Relaxed structures from a DFT study of C on Se's site beside a vacancy of Se across the layer in free-standing monolayer 2H-WSe2

They can include metastable forms and reference structures, such as a clean host or a free molecule. Learned potentials proposed many of the starting structures, and made any amorphous part.

A slab (CSe70W36), relaxed in rev-vdW-DF2:
107
Lattice="19.8263 0 0 -9.9132 17.1701 0 0 0 19" pbc="T T F"
Se 3.255 1.907 7.812
Se 6.599 1.906 7.814
Se 9.913 1.906 7.823
Se 13.227 1.905 7.812
Se 16.572 1.907 7.809
Se -1.627 4.726 7.81
Se 1.627 4.726 7.812
Se 4.948 4.764 7.821
Se 8.258 4.766 7.815
Se 11.567 4.766 7.814
Se 14.878 4.764 7.819
Se -3.298 7.623 7.813
Se 0 7.609 7.828
Se 3.298 7.623 7.814
Se 6.605 7.63 7.815
Se 9.913 7.631 7.817
Se 13.221 7.631 7.814
Se -4.956 10.493 7.823
Se -1.651 10.488 7.824
Se 1.651 10.488 7.824
Se 4.955 10.493 7.823
Se 8.26 10.496 7.815
Se 11.567 10.496 7.815
Se -6.612 13.364 7.814
Se -3.308 13.358 7.824
Se 0 13.354 7.827
Se 3.308 13.357 7.824
Se 6.612 13.363 7.813
Se 9.913 13.364 7.82
Se -4.975 16.227 7.829
Se -1.657 16.217 7.824
Se 1.656 16.217 7.823
Se 4.975 16.226 7.827
Se -8.285 16.259 7.811
Se 8.285 16.259 7.811
W 0 0.042 9.506
W 3.272 0.018 9.505
W 6.602 0.007 9.503
W 9.913 -0.002 9.503
W 13.225 0.006 9.501
W 16.554 0.019 9.503
W -1.614 2.839 9.504
W 1.615 2.84 9.507
W 4.939 2.846 9.491
W 14.888 2.846 9.489
W 8.251 2.86 9.499
W 11.575 2.86 9.498
W -3.283 5.715 9.489
W -0.001 5.686 9.504
W 3.282 5.715 9.491
W 6.607 5.722 9.495
W 9.913 5.72 9.496
W 13.219 5.722 9.494
W -4.951 8.577 9.498
W -1.654 8.575 9.502
W 1.655 8.575 9.502
W 4.95 8.577 9.498
W 8.258 8.587 9.496
W 11.568 8.587 9.496
W -3.303 11.447 9.503
W 0 11.442 9.505
W 3.303 11.447 9.503
W 9.913 11.448 9.494
W -6.612 11.455 9.498
W 6.612 11.455 9.498
W -8.256 14.331 9.49
W -4.966 14.311 9.502
W -1.656 14.31 9.505
W 1.656 14.31 9.505
W 4.966 14.311 9.501
W 8.256 14.331 9.49
C 0 1.907 10.167
Se 3.247 1.926 11.191
Se 6.594 1.912 11.183
Se 9.914 1.911 11.177
Se 13.233 1.912 11.181
Se 16.579 1.926 11.187
Se -1.64 4.709 11.188
Se 1.639 4.711 11.19
Se 4.945 4.763 11.164
Se 8.258 4.769 11.178
Se 11.569 4.769 11.177
Se 14.881 4.762 11.162
Se -3.301 7.615 11.182
Se 0 7.611 11.177
Se 3.301 7.616 11.183
Se 6.607 7.629 11.178
Se 9.913 7.631 11.174
Se 13.219 7.628 11.177
Se -4.959 10.49 11.177
Se -1.654 10.485 11.184
Se 1.653 10.486 11.184
Se 4.959 10.491 11.177
Se 8.262 10.496 11.177
Se 11.564 10.495 11.177
Se -6.62 13.364 11.183
Se -3.311 13.356 11.184
Se 0 13.354 11.184
Se 3.311 13.357 11.184
Se 6.62 13.365 11.182
Se 9.913 13.367 11.163
Se -4.973 16.226 11.178
Se -1.657 16.22 11.184
Se 1.658 16.221 11.183
Se 4.974 16.226 11.176
Se -8.305 16.256 11.19
Se 8.305 16.256 11.189

A slab (CSe70W36, charge -1, net moment 1 μB), relaxed in rev-vdW-DF2:
107
Lattice="19.8263 0 0 -9.9132 17.1701 0 0 0 19" pbc="T T F"
Se 3.232 1.891 7.797
Se 6.59 1.9 7.796
Se 9.914 1.907 7.808
Se 13.239 1.91 7.805
Se 16.599 1.929 7.817
Se 1.601 4.724 7.792
Se -1.631 4.755 7.791
Se 4.934 4.756 7.8
Se 8.254 4.763 7.798
Se 11.57 4.766 7.804
Se 14.885 4.766 7.818
Se -3.298 7.632 7.805
Se -0.004 7.62 7.817
Se 3.289 7.622 7.796
Se 6.6 7.628 7.799
Se 9.912 7.63 7.806
Se 13.222 7.631 7.807
Se -4.953 10.495 7.815
Se -1.65 10.493 7.813
Se 1.651 10.493 7.809
Se 4.956 10.494 7.809
Se 8.261 10.498 7.806
Se 11.568 10.497 7.808
Se -6.606 13.359 7.808
Se -3.305 13.358 7.814
Se 0.003 13.357 7.813
Se 3.313 13.361 7.809
Se 6.62 13.37 7.807
Se 9.917 13.368 7.823
Se -8.27 16.24 7.797
Se -4.972 16.219 7.818
Se -1.654 16.216 7.809
Se 1.662 16.22 7.808
Se 4.984 16.231 7.817
Se 8.317 16.265 7.818
W 6.604 0.002 9.487
W 9.915 -0.002 9.486
W 13.228 0.007 9.488
W 16.556 0.017 9.497
W 1.561 2.819 9.47
W 4.925 2.839 9.469
W 14.894 2.85 9.489
W -1.618 2.904 9.519
W 8.245 2.856 9.48
W 11.576 2.859 9.484
W -3.283 5.733 9.486
W -0.014 5.704 9.495
W 3.27 5.711 9.468
W 6.598 5.717 9.474
W 9.909 5.717 9.48
W 13.219 5.724 9.486
W -4.951 8.582 9.49
W -1.654 8.585 9.494
W 1.652 8.582 9.487
W 4.944 8.575 9.48
W 8.253 8.584 9.481
W 11.567 8.585 9.486
W -3.3 11.45 9.494
W 0.002 11.447 9.492
W 3.304 11.45 9.487
W 9.914 11.446 9.489
W -6.608 11.452 9.491
W 6.611 11.455 9.486
W -8.243 14.32 9.491
W -4.959 14.307 9.495
W -1.652 14.311 9.492
W 1.659 14.313 9.489
W 4.968 14.313 9.49
W 8.26 14.331 9.493
W -9.868 17.164 9.531
W -6.636 17.168 9.497
C -0.037 1.88 10.15
Se 4.932 4.756 11.138
Se 3.225 1.922 11.159
Se 6.582 1.912 11.162
Se 9.909 1.911 11.159
Se 13.234 1.912 11.17
Se 16.577 1.914 11.188
Se 1.627 4.698 11.159
Se -1.647 4.751 11.202
Se 8.249 4.765 11.157
Se 11.565 4.767 11.162
Se 14.881 4.766 11.157
Se -3.302 7.63 11.176
Se 0.002 7.623 11.169
Se 3.294 7.608 11.163
Se 6.599 7.622 11.157
Se 9.908 7.627 11.159
Se 13.218 7.629 11.167
Se -4.955 10.492 11.169
Se -1.649 10.493 11.174
Se 1.656 10.49 11.169
Se 4.957 10.487 11.16
Se 8.258 10.491 11.164
Se 11.565 10.492 11.169
Se -6.608 13.355 11.179
Se -3.302 13.358 11.175
Se 0.005 13.358 11.17
Se 3.313 13.359 11.168
Se 6.618 13.363 11.173
Se 9.915 13.362 11.162
Se -8.271 16.227 11.209
Se -4.964 16.224 11.169
Se -1.653 16.222 11.169
Se 1.66 16.223 11.167
Se 4.977 16.229 11.165
Se 8.287 16.253 11.196

A slab (CSe70W36, charge -2, net moment 2 μB), relaxed in rev-vdW-DF2:
107
Lattice="19.8263 0 0 -9.9132 17.1701 0 0 0 19" pbc="T T F"
Se 3.248 1.908 7.803
Se 6.595 1.902 7.807
Se 9.913 1.905 7.814
Se 13.231 1.902 7.806
Se 16.578 1.908 7.803
Se -1.624 4.72 7.803
Se 1.624 4.721 7.803
Se 4.936 4.758 7.823
Se 8.255 4.765 7.809
Se 11.571 4.765 7.809
Se 14.89 4.758 7.823
Se -3.292 7.622 7.806
Se 0 7.612 7.822
Se 3.292 7.623 7.807
Se 6.602 7.628 7.809
Se 9.913 7.631 7.811
Se 13.225 7.628 7.809
Se -4.954 10.494 7.814
Se -1.65 10.49 7.81
Se 1.65 10.49 7.81
Se 4.954 10.494 7.814
Se 8.26 10.5 7.809
Se 11.566 10.5 7.808
Se -6.61 13.369 7.806
Se -3.306 13.358 7.81
Se 0 13.355 7.815
Se 3.305 13.358 7.81
Se 6.61 13.369 7.806
Se 9.913 13.378 7.823
Se -4.973 16.226 7.822
Se -1.655 16.216 7.81
Se 1.655 16.216 7.81
Se 4.973 16.226 7.822
Se -8.289 16.265 7.803
Se 8.289 16.265 7.803
W 0.001 0.011 9.518
W 3.283 0.012 9.5
W 6.609 0 9.493
W 13.217 -0.001 9.492
W 16.543 0.013 9.5
W 4.939 2.838 9.489
W 14.887 2.838 9.488
W -1.643 2.856 9.518
W 1.643 2.857 9.519
W 8.252 2.856 9.488
W 11.575 2.856 9.488
W -3.275 5.72 9.489
W 0 5.699 9.5
W 3.275 5.721 9.489
W 6.603 5.72 9.488
W 9.913 5.717 9.486
W 13.223 5.72 9.487
W -4.947 8.579 9.488
W -1.652 8.585 9.493
W 1.652 8.585 9.493
W 4.947 8.58 9.488
W 8.256 8.588 9.486
W 11.571 8.588 9.486
W -3.299 11.45 9.49
W 0 11.444 9.492
W 3.299 11.45 9.49
W -6.609 11.458 9.488
W 6.609 11.458 9.488
W 9.913 11.453 9.487
W -8.249 14.335 9.488
W -4.956 14.309 9.492
W -1.655 14.31 9.492
W 1.655 14.31 9.492
W 4.956 14.309 9.492
W 8.249 14.335 9.488
W 0 17.164 9.49
C 0 1.908 10.117
Se 3.265 1.907 11.197
Se 6.596 1.906 11.174
Se 9.913 1.907 11.164
Se 13.23 1.906 11.174
Se 16.561 1.907 11.197
Se -1.632 4.736 11.197
Se 1.632 4.736 11.197
Se 4.94 4.76 11.156
Se 8.256 4.766 11.166
Se 11.57 4.766 11.166
Se 14.886 4.76 11.156
Se -3.297 7.621 11.174
Se 0 7.618 11.169
Se 3.297 7.621 11.174
Se 6.604 7.629 11.166
Se 9.913 7.631 11.161
Se 13.223 7.629 11.166
Se -4.956 10.493 11.164
Se -1.652 10.491 11.173
Se 1.652 10.491 11.173
Se 4.956 10.493 11.164
Se 8.261 10.499 11.166
Se 11.566 10.499 11.166
Se -6.614 13.366 11.174
Se -3.306 13.356 11.172
Se 0 13.355 11.169
Se 3.306 13.356 11.172
Se 6.614 13.366 11.174
Se 9.913 13.374 11.156
Se -4.968 16.223 11.169
Se -1.654 16.217 11.172
Se 1.654 16.217 11.172
Se 4.968 16.223 11.169
Se -8.28 16.25 11.197
Se 8.28 16.251 11.196
